Relaxed surfaces of Zr4PtGa (P4/mcc)

Miller indices refer to the conventional cell with roughly a = 6.7 Å, c = 5.5 Å. A slab's termination, or an adsorbate's site, needn't be the most stable one. Unless it was free, the lattice is the bulk crystal's, which may come from another functional.

A (101) slab (6 Ga, 6 Pt and 24 Zr atoms, net moment 1.8 μB), relaxed in r2SCAN:
36
Lattice="6.6997 0 0 0 8.6417 0 0 0 26.3689" pbc="T T F"
Zr 2.385 0.947 7.66
Zr 5.364 4.931 7.686
Ga 3.274 6.925 7.779
Pt 0.087 2.469 7.89
Zr 5.575 0.035 8.318
Zr 2.211 4.266 8.471
Zr 0.972 7.043 9.642
Zr 4.367 2.607 9.661
Pt 6.653 4.397 9.943
Ga 3.306 8.614 10.054
Zr 1.028 1.724 10.372
Zr 4.356 5.98 10.366
Zr 5.641 0.029 11.73
Zr 2.271 4.358 11.746
Pt 6.692 6.041 12.128
Ga 3.32 1.71 12.162
Zr 5.672 3.372 12.472
Zr 2.256 7.714 12.567
Zr 4.444 6.077 13.802
Zr 1.028 1.777 13.897
Ga 3.38 3.438 14.207
Pt 0.008 7.749 14.24
Zr 4.429 0.79 14.622
Zr 1.059 5.12 14.639
Zr 5.671 3.425 15.997
Zr 2.344 7.811 16.003
Ga 3.393 5.177 16.315
Pt 0.047 0.752 16.426
Zr 2.333 2.542 16.708
Zr 5.727 6.748 16.726
Zr 4.489 0.883 17.897
Zr 1.125 5.114 18.051
Pt 6.613 2.68 18.479
Ga 3.425 6.865 18.59
Zr 1.336 0.217 18.683
Zr 4.315 4.201 18.709

A (211) slab (8 Ga, 8 Pt and 32 Zr atoms, net moment 2.5 μB), relaxed in r2SCAN:
48
Lattice="8.6417 0 0 1.7465 10.7942 0 0 0 24.1928" pbc="T T F"
Pt 6.103 2.352 7.578
Ga 7.006 7.78 7.562
Zr 1.643 4.435 7.992
Zr 2.532 9.984 7.982
Zr 3.374 1.557 8.196
Zr 6.901 5.006 8.231
Zr 4.332 6.919 8.22
Zr 7.923 10.518 8.274
Pt 4.27 4.183 8.605
Zr 8.67 2.056 8.653
Zr 9.632 7.648 8.682
Ga 5.269 9.55 8.668
Pt 2.606 5.819 10.093
Ga 1.761 0.436 10.247
Zr 6.004 2.437 10.294
Zr 6.904 7.825 10.406
Zr 8.561 4.852 10.687
Zr 9.508 10.249 10.732
Zr 2.653 3.05 10.834
Zr 3.545 8.449 10.827
Zr 5.235 5.385 11.095
Zr 4.422 0.09 11.188
Pt 9.526 7.456 11.45
Ga 8.658 2.087 11.481
Ga 6.925 3.708 12.712
Pt 7.802 9.133 12.743
Zr 2.519 5.705 13.005
Zr 1.706 0.41 13.098
Zr 4.288 2.746 13.359
Zr 5.142 8.14 13.366
Zr 7.021 0.944 13.505
Zr 7.821 6.34 13.461
Zr 1.783 8.764 13.786
Zr 0.936 3.358 13.899
Ga 5.18 5.36 13.946
Pt 6.081 10.77 14.099
Zr 6.912 3.74 15.539
Ga 3.418 7.04 15.525
Zr 7.697 8.942 15.511
Pt 2.671 1.613 15.588
Zr 9.406 6.072 15.919
Zr 8.682 0.79 15.962
Zr 3.566 4.239 15.997
Zr 4.355 9.671 15.973
Zr 5.297 1.36 16.2
Zr 6.155 6.605 16.211
Pt 0.837 3.443 16.615
Ga 1.682 8.81 16.63

A (110) slab (6 Ga, 6 Pt and 24 Zr atoms, net moment 1 μB), relaxed in r2SCAN with the first 12 atoms held:
36
Lattice="5.4583 0 0 0 9.4748 0 0 0 27.7275" pbc="T T F"
Zr 0 2.355 12.237
Zr 2.729 7.12 12.237
Pt 1.365 0 13.108
Pt 4.094 0 13.108
Ga 1.365 4.737 13.108
Ga 4.094 4.737 13.108
Zr 2.729 2.355 13.978
Zr 0 7.12 13.978
Zr 0 0.871 15.463
Zr 0 3.867 15.49
Zr 2.729 5.608 15.49
Zr 2.729 8.604 15.463
Zr 2.729 2.451 7.742
Zr 0 7.024 7.742
Ga 1.365 0 8.268
Ga 4.094 0 8.268
Pt 1.365 4.737 8.339
Pt 4.094 4.737 8.339
Zr 0 2.428 9.3
Zr 2.729 7.047 9.3
Zr 2.729 0.91 10.717
Zr 2.729 3.891 10.722
Zr 0 5.584 10.722
Zr 0 8.565 10.717
Zr 2.729 2.362 16.979
Zr 0 7.113 16.979
Ga 1.365 0 17.79
Ga 4.094 0 17.79
Pt 1.365 4.737 17.878
Pt 4.094 4.737 17.878
Zr 0 2.3 18.843
Zr 2.729 7.174 18.843
Zr 2.729 3.661 19.959
Zr 0 5.814 19.959
Zr 2.729 0.844 20.086
Zr 0 8.631 20.086

A (001) slab (8 Ga, 8 Pt and 32 Zr atoms, net moment 3.9 μB), relaxed in r2SCAN:
48
Lattice="9.4748 0 0 0 9.4748 0 0 0 25.9166" pbc="T T F"
Pt 0 0 7.601
Ga 4.737 0 7.633
Zr 7.178 0.751 8.959
Zr 0.79 2.287 8.977
Zr 3.852 2.361 9.017
Zr 7.08 3.824 9.025
Zr 2.395 5.651 9.025
Zr 5.623 7.113 9.017
Zr 8.684 7.188 8.977
Zr 2.296 8.723 8.959
Ga 0 4.737 10.14
Pt 4.737 4.737 10.065
Ga 4.737 0 10.297
Pt 0 0 10.354
Zr 2.374 0.931 11.592
Zr 5.617 2.382 11.574
Zr 8.572 2.378 11.571
Zr 2.381 3.885 11.56
Zr 7.094 5.589 11.56
Zr 0.902 7.097 11.571
Zr 3.857 7.092 11.574
Zr 7.101 8.544 11.592
Ga 0 4.737 12.941
Pt 4.737 4.737 12.881
Pt 0 0 13.036
Ga 4.737 0 12.976
Zr 0.88 2.355 14.342
Zr 3.835 2.36 14.345
Zr 7.111 3.807 14.325
Zr 2.364 5.668 14.325
Zr 5.64 7.115 14.345
Zr 8.595 7.12 14.342
Zr 7.119 0.852 14.356
Zr 2.356 8.623 14.356
Ga 0 4.737 15.62
Pt 4.737 4.737 15.562
Ga 4.737 0 15.776
Pt 0 0 15.852
Zr 2.343 0.913 16.891
Zr 8.589 2.376 16.9
Zr 5.528 2.45 16.939
Zr 3.947 7.024 16.939
Zr 0.886 7.099 16.9
Zr 7.132 8.561 16.891
Zr 2.441 3.986 16.957
Zr 7.034 5.489 16.957
Ga 0 4.737 18.284
Pt 4.737 4.737 18.316

A (332) slab (16 Ga, 16 Pt and 64 Zr atoms, net moment 8.2 μB), relaxed in r2SCAN:
96
Lattice="9.4748 0 0 0 18.9184 0 0 0 24.7079" pbc="T T F"
Pt 9.446 8.14 7.609
Ga 4.819 8.212 7.572
Pt 4.767 17.599 7.609
Ga 9.393 17.671 7.572
Zr 7.054 0.364 7.675
Zr 7.158 9.823 7.675
Zr 5.767 3.51 7.814
Zr 8.572 3.623 7.823
Zr 7.21 6.66 7.76
Zr 8.445 12.969 7.814
Zr 5.64 13.082 7.823
Zr 7.002 16.119 7.76
Ga 0.052 1.128 8.816
Pt 4.601 1.232 8.769
Ga 4.685 10.588 8.816
Pt 0.136 10.691 8.769
Zr 2.333 2.836 8.977
Zr 0.798 5.873 8.991
Zr 3.889 5.941 9.036
Zr 2.348 8.959 8.959
Zr 2.405 12.295 8.977
Zr 3.939 15.332 8.991
Zr 0.849 15.401 9.036
Zr 2.389 18.418 8.959
Zr 7.117 5.174 10.235
Zr 8.685 8.271 10.239
Zr 7.095 14.633 10.235
Zr 5.527 17.73 10.239
Zr 7.073 1.928 10.286
Pt 4.669 3.549 10.278
Zr 5.681 8.264 10.313
Zr 7.139 11.387 10.286
Pt 0.069 13.008 10.278
Zr 8.531 17.723 10.313
Ga 9.456 3.532 10.428
Ga 4.756 12.992 10.428
Zr 3.858 1.153 11.563
Zr 2.395 7.494 11.576
Zr 0.879 10.612 11.563
Zr 2.342 16.953 11.576
Zr 0.861 1.136 11.674
Pt 4.732 5.895 11.687
Ga 9.464 5.905 11.711
Zr 3.876 10.595 11.674
Pt 0.006 15.354 11.687
Ga 4.748 15.364 11.711
Zr 2.336 4.242 11.821
Zr 2.401 13.702 11.821
Zr 7.073 0.451 12.887
Zr 7.139 9.91 12.887
Zr 5.599 3.557 13.034
Ga 0.011 8.248 12.997
Pt 4.743 8.258 13.021
Zr 8.614 13.017 13.034
Ga 4.726 17.707 12.997
Pt 9.469 17.717 13.021
Zr 8.595 3.541 13.145
Zr 7.08 6.658 13.132
Zr 5.617 13 13.145
Zr 7.133 16.117 13.132
Ga 4.719 1.161 14.28
Ga 0.019 10.62 14.28
Pt 9.406 1.144 14.43
Zr 2.336 2.765 14.422
Zr 3.793 5.889 14.395
Pt 4.806 10.603 14.43
Zr 2.402 12.224 14.422
Zr 0.944 15.348 14.395
Zr 0.79 5.882 14.469
Zr 2.358 8.979 14.473
Zr 3.948 15.341 14.469
Zr 2.379 18.438 14.473
Zr 7.07 1.857 15.731
Zr 7.127 5.194 15.749
Zr 5.586 8.211 15.672
Zr 8.677 8.279 15.717
Zr 7.142 11.317 15.731
Zr 7.085 14.653 15.749
Zr 5.535 17.739 15.717
Zr 8.626 17.67 15.672
Pt 9.339 3.461 15.939
Ga 4.789 3.565 15.892
Pt 4.873 12.92 15.939
Ga 9.423 13.024 15.892
Zr 3.835 1.07 16.885
Zr 1.03 1.184 16.894
Zr 2.264 7.492 16.948
Zr 0.902 10.53 16.885
Zr 3.708 10.643 16.894
Zr 2.473 16.951 16.948
Zr 2.316 4.329 17.033
Zr 2.421 13.788 17.033
Ga 4.656 5.941 17.136
Pt 0.029 6.012 17.099
Ga 0.082 15.4 17.136
Pt 4.708 15.471 17.099

A (112) slab (10 Ga, 10 Pt and 40 Zr atoms, net moment 6 μB), relaxed in r2SCAN:
60
Lattice="9.4748 0 0 0 10.9346 0 0 0 25.9549" pbc="T T F"
Zr 2.356 2.03 7.761
Zr 2.381 7.498 7.761
Pt 0.099 3.339 8.23
Ga 4.716 3.433 8.18
Pt 4.639 8.806 8.23
Ga 0.022 8.901 8.18
Zr 5.419 0.614 8.318
Zr 8.619 0.658 8.314
Zr 5.593 6.125 8.314
Zr 8.793 6.082 8.318
Zr 2.357 4.884 9.162
Zr 2.38 10.351 9.162
Zr 7.182 3.357 9.664
Zr 7.031 8.824 9.664
Zr 0.806 2.034 10.596
Zr 3.821 2.023 10.62
Ga 4.806 4.743 10.62
Pt 9.449 4.774 10.642
Zr 0.917 7.491 10.62
Zr 3.932 7.501 10.596
Pt 4.763 10.241 10.642
Ga 9.406 10.21 10.62
Zr 7.068 0.76 11.286
Zr 7.145 6.227 11.286
Zr 2.392 4.684 12.259
Zr 2.346 10.152 12.259
Pt 4.744 0.663 12.977
Ga 9.404 0.663 12.977
Zr 5.63 3.375 12.984
Zr 8.583 3.419 12.971
Ga 4.809 6.13 12.977
Pt 9.468 6.13 12.977
Zr 8.583 8.842 12.984
Zr 5.63 8.886 12.971
Zr 2.346 2.109 13.696
Zr 2.392 7.577 13.696
Zr 7.068 0.567 14.669
Zr 7.145 6.034 14.669
Pt 4.763 2.02 15.313
Ga 9.406 2.051 15.335
Zr 0.917 4.77 15.335
Ga 4.806 7.518 15.335
Pt 9.449 7.487 15.313
Zr 3.821 10.238 15.335
Zr 3.932 4.76 15.359
Zr 0.806 10.227 15.359
Zr 7.031 3.437 16.291
Zr 7.182 8.904 16.291
Zr 2.38 1.91 16.793
Zr 2.357 7.377 16.793
Zr 5.419 0.712 17.637
Zr 8.619 0.668 17.641
Zr 5.593 6.136 17.641
Zr 8.793 6.179 17.637
Pt 4.639 3.455 17.725
Pt 0.099 8.922 17.725
Ga 0.022 3.36 17.775
Ga 4.716 8.827 17.775
Zr 2.381 4.763 18.194
Zr 2.356 10.231 18.194

A (100) slab (8 Ga, 8 Pt and 32 Zr atoms, net moment 4.4 μB), relaxed in r2SCAN:
48
Lattice="5.4583 0 0 0 13.3994 0 0 0 28.3994" pbc="T T F"
Pt 1.365 0 7.646
Pt 4.094 0 7.646
Zr 0 2.26 8.664
Zr 2.729 4.436 8.678
Zr 0 8.964 8.678
Zr 2.729 11.139 8.664
Zr 0 5.602 9.734
Zr 2.729 7.797 9.734
Zr 2.729 1.015 9.754
Zr 0 12.385 9.754
Ga 1.387 3.328 10.861
Ga 4.071 3.328 10.861
Ga 1.342 10.071 10.861
Ga 4.116 10.071 10.861
Zr 2.729 5.709 11.789
Zr 0 7.691 11.789
Zr 0 1.05 11.948
Zr 2.729 12.349 11.948
Zr 0 4.42 13.122
Zr 2.729 8.979 13.122
Zr 2.729 2.25 13.192
Zr 0 11.149 13.192
Pt 1.365 6.7 14.148
Pt 4.094 6.7 14.148
Pt 1.365 0 14.251
Pt 4.094 0 14.251
Zr 2.729 4.449 15.207
Zr 0 8.95 15.207
Zr 0 2.279 15.277
Zr 2.729 11.12 15.277
Zr 0 5.65 16.451
Zr 2.729 7.75 16.451
Zr 2.729 0.991 16.61
Zr 0 12.408 16.61
Ga 1.387 3.372 17.539
Ga 4.071 3.372 17.539
Ga 1.342 10.028 17.539
Ga 4.116 10.028 17.539
Zr 2.729 5.685 18.645
Zr 0 7.714 18.645
Zr 0 1.097 18.665
Zr 2.729 12.302 18.665
Zr 2.729 2.264 19.721
Zr 0 4.44 19.735
Zr 2.729 8.96 19.735
Zr 0 11.135 19.721
Pt 1.365 6.7 20.753
Pt 4.094 6.7 20.753

A (111) slab (12 Ga, 12 Pt and 48 Zr atoms, net moment 3.2 μB), relaxed in r2SCAN:
72
Lattice="9.4748 0 0 0 14.4549 0 0 0 25.7537" pbc="T T F"
Zr 5.768 12.744 7.801
Zr 8.614 12.99 7.828
Zr 7.179 1.439 8.299
Pt 9.424 2.92 8.381
Ga 4.774 3.013 8.363
Zr 2.341 8.835 8.44
Pt 4.585 10.304 8.45
Ga 0.027 10.357 8.38
Zr 7.144 4.541 8.748
Zr 2.362 11.964 8.834
Zr 5.55 7.792 9.345
Zr 0.803 0.474 9.367
Zr 3.886 0.514 9.402
Zr 8.573 7.745 9.424
Zr 7.072 10.787 9.84
Zr 2.313 3.515 9.852
Ga 4.667 5.136 9.968
Pt 0.091 5.229 9.987
Pt 4.704 12.415 10.232
Ga 9.462 12.345 10.349
Zr 7.106 13.97 10.47
Zr 2.359 6.779 10.588
Zr 8.672 2.603 11.019
Zr 5.678 2.556 11.05
Zr 0.847 9.766 11.14
Zr 3.865 9.821 11.097
Zr 7.116 5.637 11.571
Zr 2.347 12.803 11.894
Ga 9.46 0.004 12.042
Pt 0.008 7.222 11.969
Ga 4.751 7.237 11.997
Pt 4.729 14.437 12.034
Zr 7.058 8.876 12.083
Zr 2.393 1.584 12.163
Zr 0.894 4.615 12.736
Zr 3.891 4.606 12.808
Zr 5.584 11.883 12.946
Zr 8.581 11.874 13.018
Zr 7.081 0.45 13.591
Ga 0.015 2.03 13.712
Pt 4.746 2.052 13.72
Zr 2.417 7.613 13.67
Ga 4.723 9.252 13.757
Pt 9.466 9.267 13.785
Zr 7.128 3.686 13.86
Zr 2.359 10.852 14.182
Zr 8.628 6.723 14.613
Zr 5.61 6.668 14.657
Zr 0.803 13.886 14.735
Zr 3.797 13.933 14.703
Zr 7.115 9.709 15.165
Zr 2.369 2.519 15.284
Ga 0.012 4.144 15.404
Pt 4.77 4.073 15.521
Pt 9.383 11.26 15.767
Ga 4.807 11.353 15.786
Zr 2.403 5.702 15.914
Zr 7.162 12.974 15.902
Zr 0.902 8.744 16.329
Zr 5.589 1.52 16.352
Zr 8.672 1.56 16.387
Zr 3.925 8.697 16.409
Zr 7.113 4.525 16.919
Zr 2.33 11.947 17.006
Pt 4.89 6.185 17.304
Zr 7.134 7.654 17.313
Ga 9.447 6.132 17.374
Ga 4.7 13.476 17.391
Pt 0.051 13.569 17.373
Zr 2.296 0.595 17.454
Zr 0.861 3.499 17.926
Zr 3.707 3.745 17.953

A (221) slab (10 Ga, 10 Pt and 40 Zr atoms, net moment 6 μB), relaxed in r2SCAN:
60
Lattice="9.4748 0 0 4.7374 11.9002 0 0 0 25.8397" pbc="T T F"
Ga 9.505 4.315 8.028
Zr 7.095 5.732 8.011
Pt 4.776 4.199 8.095
Zr 7.017 8.78 8.161
Zr 7.065 2.748 8.446
Zr 13.227 11.601 8.835
Zr 10.376 11.698 8.814
Ga 9.461 6.898 8.925
Pt 4.778 6.918 8.96
Zr 11.935 8.463 8.989
Zr 2.45 5.263 9.308
Zr 3.945 2.147 9.735
Zr 10.362 2.242 9.757
Pt 4.876 9.419 9.988
Ga 9.391 9.334 10.061
Zr 7.146 11.095 10.074
Zr 5.532 4.663 10.69
Zr 7.14 7.645 10.65
Zr 8.571 4.633 10.77
Zr 7.102 1.577 11.077
Pt 4.758 11.876 11.309
Ga 9.516 11.876 11.42
Zr 11.864 10.245 11.49
Zr 3.876 7.176 11.695
Zr 10.376 7.175 11.774
Zr 2.355 4.088 12.062
Ga 4.763 2.505 12.429
Pt 9.469 2.478 12.41
Zr 2.403 0.912 12.636
Zr 5.572 9.71 12.882
Zr 8.64 9.668 12.958
Zr 7.072 6.566 13.204
Ga 4.712 4.973 13.41
Pt 9.48 4.999 13.43
Zr 7.12 3.39 13.777
Zr 5.599 0.302 14.145
Zr 8.573 0.303 14.065
Ga 4.696 7.502 14.42
Zr 11.823 9.133 14.35
Pt 9.455 7.502 14.531
Zr 2.373 5.9 14.763
Zr 3.942 2.815 15.15
Zr 10.378 2.845 15.07
Zr 7.072 11.732 15.19
Zr 7.066 8.283 15.765
Ga 4.822 10.044 15.779
Pt 9.336 9.958 15.852
Zr 8.587 5.236 16.083
Zr 5.53 5.331 16.104
Zr 7.025 2.214 16.532
Pt 4.696 0.56 16.88
Ga 9.488 0.58 16.915
Zr 11.752 10.915 16.85
Zr 3.836 7.68 17.026
Zr 10.46 7.777 17.005
Zr 2.41 4.729 17.393
Pt 4.699 3.279 17.745
Zr 7.195 10.598 17.679
Zr 2.38 1.746 17.829
Ga 9.444 3.163 17.812

A (310) slab (10 Ga, 10 Pt and 40 Zr atoms, net moment 7.2 μB), relaxed in r2SCAN:
60
Lattice="5.4583 0 0 0 21.1863 0 0 0 24.2773" pbc="T T F"
Zr 0 9.375 7.555
Zr 2.729 1.646 7.736
Zr 0 12.742 7.743
Ga 1.322 4.195 7.805
Ga 4.136 4.195 7.805
Zr 2.729 19.235 7.878
Pt 1.425 15.067 8
Pt 4.034 15.067 8
Zr 2.729 6.703 8.179
Zr 2.729 10.639 8.301
Zr 0 17.383 8.525
Zr 0 20.727 8.478
Zr 0 2.26 9.542
Zr 0 5.946 9.642
Pt 1.365 8.501 9.648
Pt 4.094 8.501 9.648
Zr 2.729 13.189 9.699
Zr 2.729 16.557 9.964
Zr 0 11.168 10.154
Zr 2.729 0.378 10.299
Zr 2.729 3.774 10.3
Ga 1.382 19.043 10.321
Ga 4.076 19.043 10.321
Zr 0 14.625 10.453
Zr 2.729 6.608 11.432
Zr 2.729 10.192 11.623
Zr 0 20.867 12.002
Pt 1.368 2.119 12.139
Pt 4.09 2.119 12.139
Ga 1.36 12.712 12.139
Ga 4.098 12.712 12.139
Zr 0 17.2 12.064
Zr 0 8.223 12.213
Zr 0 4.557 12.275
Zr 2.729 15.232 12.655
Zr 2.729 18.816 12.846
Zr 0 10.798 13.825
Zr 2.729 0.463 13.977
Zr 2.729 3.859 13.979
Ga 1.382 6.38 13.956
Ga 4.076 6.38 13.956
Zr 0 14.256 14.123
Zr 2.729 8.867 14.314
Zr 2.729 12.234 14.578
Pt 1.365 16.922 14.629
Pt 4.094 16.922 14.629
Zr 0 19.478 14.635
Zr 0 1.977 14.735
Zr 0 4.697 15.8
Zr 0 8.04 15.752
Zr 2.729 14.785 15.976
Zr 2.729 18.721 16.099
Pt 1.425 10.357 16.277
Pt 4.034 10.357 16.277
Zr 2.729 6.189 16.399
Ga 1.322 0.042 16.472
Ga 4.136 0.042 16.472
Zr 2.729 2.591 16.542
Zr 0 12.681 16.535
Zr 0 16.048 16.722

A (210) slab (8 Ga, 8 Pt and 32 Zr atoms, net moment 5.9 μB), relaxed in r2SCAN with the first 20 atoms held:
48
Lattice="5.4583 0 0 0 14.981 0 0 0 26.4342" pbc="T T F"
Pt 1.365 2.996 10.983
Pt 4.094 2.996 10.983
Zr 0 0.487 11.064
Zr 0 11.904 11.469
Zr 2.729 13.555 12.02
Zr 2.729 10.026 12.408
Ga 1.365 7.49 12.481
Ga 4.094 7.49 12.481
Zr 2.729 4.955 12.553
Zr 2.729 1.426 12.942
Zr 0 3.077 13.492
Zr 0 14.494 13.898
Pt 1.365 11.985 13.979
Pt 4.094 11.985 13.979
Zr 0 9.475 14.06
Zr 0 5.911 14.466
Zr 2.729 7.563 15.016
Zr 2.729 4.033 15.405
Ga 1.365 1.498 15.477
Ga 4.094 1.498 15.477
Zr 0 0.232 7.879
Pt 1.422 9.039 7.977
Pt 4.037 9.039 7.977
Zr 0 6.693 8.165
Zr 0 11.371 8.168
Zr 0 3.159 8.647
Zr 2.729 4.707 9.115
Zr 2.729 1.073 9.419
Ga 1.436 13.461 9.427
Ga 4.022 13.461 9.427
Zr 2.729 10.886 9.633
Zr 2.729 7.508 9.965
Zr 0 9.052 10.486
Zr 0 5.6 10.83
Zr 2.729 13.959 15.614
Zr 2.729 10.45 15.946
Zr 0 12.145 16.503
Zr 0 8.515 16.807
Pt 1.324 5.946 17.077
Pt 4.134 5.946 17.077
Zr 0 3.327 17.15
Zr 0 14.918 17.412
Zr 2.729 1.482 17.905
Zr 2.729 7.977 18.225
Zr 2.729 12.94 18.281
Ga 1.313 10.453 18.496
Ga 4.146 10.453 18.496
Zr 2.729 4.291 18.573

A (201) slab (8 Ga, 8 Pt and 32 Zr atoms, net moment 1.9 μB), relaxed in r2SCAN:
48
Lattice="6.6997 0 0 0 12.8085 0 0 0 25.3872" pbc="T T F"
Pt 0.063 3.402 7.749
Ga 3.437 9.877 7.713
Zr 2.178 5.217 7.775
Zr 1.167 11.656 7.784
Zr 2.25 1.868 8.065
Zr 1.125 8.209 8.122
Zr 5.742 1.212 8.976
Pt 6.569 5.874 8.978
Zr 4.343 7.535 8.972
Ga 3.49 12.272 9.027
Zr 4.399 4.101 9.35
Zr 5.725 10.548 9.409
Zr 2.261 9.924 10.334
Zr 1.062 3.514 10.355
Pt 6.639 8.148 10.54
Ga 3.365 1.769 10.602
Zr 1.083 0.058 10.7
Zr 2.245 6.415 10.733
Zr 5.648 5.776 11.733
Zr 4.437 12.217 11.837
Ga 3.34 4.062 12.021
Pt 6.686 10.46 12.009
Zr 4.383 8.766 12.131
Zr 5.683 2.363 12.165
Zr 1.017 8.089 13.222
Zr 2.317 1.686 13.256
Ga 3.36 6.389 13.366
Pt 0.013 12.8 13.378
Zr 2.263 11.043 13.55
Zr 1.052 4.676 13.654
Zr 4.454 4.036 14.655
Zr 5.617 10.394 14.687
Pt 0.06 2.304 14.847
Ga 3.335 8.683 14.786
Zr 5.637 6.938 15.032
Zr 4.439 0.528 15.053
Zr 2.3 6.351 16.037
Zr 0.975 12.712 15.978
Zr 2.357 2.917 16.415
Pt 0.131 4.577 16.409
Zr 0.958 9.24 16.411
Ga 3.21 10.988 16.36
Zr 5.575 2.243 17.266
Zr 4.45 8.584 17.322
Zr 4.521 5.235 17.612
Pt 6.637 7.05 17.638
Zr 5.533 11.604 17.603
Ga 3.263 0.575 17.674

A (102) slab (10 Ga, 10 Pt and 40 Zr atoms, net moment 2.7 μB), relaxed in r2SCAN:
60
Lattice="6.6997 0 0 0 14.4685 0 0 0 27.6374" pbc="T T F"
Pt 0.12 1.674 7.581
Zr 5.6 4.061 8.174
Zr 1.093 11.495 8.215
Zr 2.323 3.04 8.624
Ga 3.284 5.737 8.694
Zr 4.283 10.27 8.684
Ga 3.433 12.956 8.725
Zr 4.572 1.05 9.195
Zr 2.205 8.359 9.307
Zr 1.183 0.051 9.594
Zr 5.532 7.248 9.688
Pt 6.641 9.841 9.892
Pt 0.059 2.6 10.12
Zr 0.986 5.289 10.47
Zr 5.714 12.529 10.462
Zr 4.387 4.068 10.869
Zr 2.3 11.306 10.886
Ga 3.295 6.692 11.321
Ga 3.411 13.949 11.311
Zr 2.37 2.115 11.72
Zr 4.339 9.345 11.67
Zr 5.754 0.928 12.135
Zr 0.948 8.178 12.07
Pt 6.682 10.839 12.543
Pt 0.007 3.614 12.58
Zr 5.588 6.239 12.952
Zr 1.131 13.454 12.999
Zr 2.247 5.085 13.44
Zr 4.463 12.323 13.439
Ga 3.449 0.5 13.836
Ga 3.251 7.737 13.802
Zr 4.453 3.151 14.197
Zr 2.237 10.382 14.198
Zr 5.568 9.251 14.638
Zr 1.112 1.998 14.686
Pt 6.692 4.622 15.057
Pt 0.018 11.866 15.094
Zr 0.946 7.309 15.502
Zr 5.752 0.059 15.568
Zr 4.329 6.122 15.917
Zr 2.36 13.36 15.967
Ga 3.405 1.545 16.316
Ga 3.289 8.756 16.326
Zr 2.313 4.168 16.768
Zr 4.4 11.399 16.752
Zr 5.713 2.948 17.168
Zr 0.985 10.176 17.176
Pt 6.641 5.636 17.518
Pt 0.059 12.865 17.745
Zr 1.167 0.989 17.949
Zr 5.516 8.185 18.043
Zr 4.495 14.346 18.33
Zr 2.127 7.187 18.442
Ga 3.416 2.499 18.943
Ga 3.267 9.75 18.912
Zr 4.376 5.196 19.014
Zr 2.416 12.436 18.953
Zr 5.607 11.21 19.423
Zr 1.1 4.176 19.463
Pt 6.58 6.562 20.057

A (210) slab (16 Ga, 16 Pt and 64 Zr atoms, net moment 8 μB), relaxed in r2SCAN:
96
Lattice="5.4583 0 0 0 29.9619 0 0 0 27.1298" pbc="T T F"
Ga 1.289 28.578 7.678
Ga 4.169 28.578 7.678
Zr 2.729 26.052 7.778
Zr 2.729 1.061 7.957
Zr 2.729 22.451 8.176
Zr 2.729 6.397 8.514
Zr 0 23.997 8.617
Zr 0 8.523 8.791
Pt 1.424 18.16 8.865
Pt 4.034 18.16 8.865
Zr 0 15.893 9.048
Zr 0 20.585 9.043
Pt 1.374 3.055 9.211
Pt 4.084 3.055 9.211
Zr 0 5.461 9.303
Zr 0 0.577 9.422
Zr 0 11.46 9.519
Zr 0 26.767 9.565
Zr 2.729 13.683 10.08
Zr 2.729 28.502 10.189
Zr 2.729 9.794 10.358
Zr 2.729 25.002 10.398
Zr 2.729 19.958 10.527
Ga 1.38 22.495 10.597
Ga 4.078 22.495 10.597
Ga 1.433 7.298 10.859
Ga 4.026 7.298 10.859
Zr 2.729 16.533 10.853
Zr 2.729 4.744 11.004
Zr 2.729 1.363 11.25
Zr 0 18.128 11.36
Zr 0 2.978 11.736
Pt 1.376 11.962 11.735
Pt 4.083 11.962 11.735
Zr 0 14.617 11.652
Zr 0 9.377 12.085
Zr 0 24.463 12.14
Pt 1.362 26.953 12.11
Pt 4.096 26.953 12.11
Zr 0 29.432 12.18
Zr 0 20.879 12.49
Zr 0 5.799 12.901
Zr 2.729 22.534 13.133
Zr 2.729 14.051 13.292
Zr 2.729 7.495 13.398
Ga 1.34 16.535 13.365
Ga 4.119 16.535 13.365
Zr 2.729 19.057 13.361
Zr 2.729 10.482 13.732
Ga 1.34 1.442 13.765
Ga 4.119 1.442 13.765
Zr 2.729 3.926 13.838
Zr 2.729 28.882 13.769
Zr 2.729 25.405 13.997
Zr 0 12.178 14.229
Zr 0 27.06 14.64
Zr 0 8.6 15.044
Zr 0 18.507 14.95
Pt 1.362 20.986 15.019
Pt 4.096 20.986 15.019
Zr 0 23.476 14.99
Pt 1.376 6.015 15.394
Pt 4.083 6.015 15.394
Zr 0 14.999 15.393
Zr 0 3.36 15.478
Zr 0 29.811 15.769
Zr 2.729 16.614 15.879
Zr 2.729 13.233 16.126
Zr 2.729 1.444 16.277
Ga 1.433 10.679 16.27
Ga 4.026 10.679 16.27
Ga 1.38 25.444 16.533
Ga 4.078 25.444 16.533
Zr 2.729 27.981 16.603
Zr 2.729 22.937 16.732
Zr 2.729 8.183 16.772
Zr 2.729 19.437 16.941
Zr 2.729 4.295 17.05
Zr 0 6.517 17.611
Zr 0 21.172 17.565
Zr 0 17.4 17.708
Zr 0 12.517 17.827
Pt 1.374 14.922 17.919
Pt 4.084 14.922 17.919
Zr 0 2.085 18.082
Zr 0 27.354 18.087
Zr 0 9.454 18.338
Pt 1.424 29.779 18.265
Pt 4.034 29.779 18.265
Zr 0 23.942 18.513
Zr 2.729 11.58 18.615
Zr 2.729 25.488 18.954
Zr 2.729 16.916 19.173
Zr 2.729 21.887 19.352
Ga 1.289 19.361 19.451
Ga 4.169 19.361 19.451
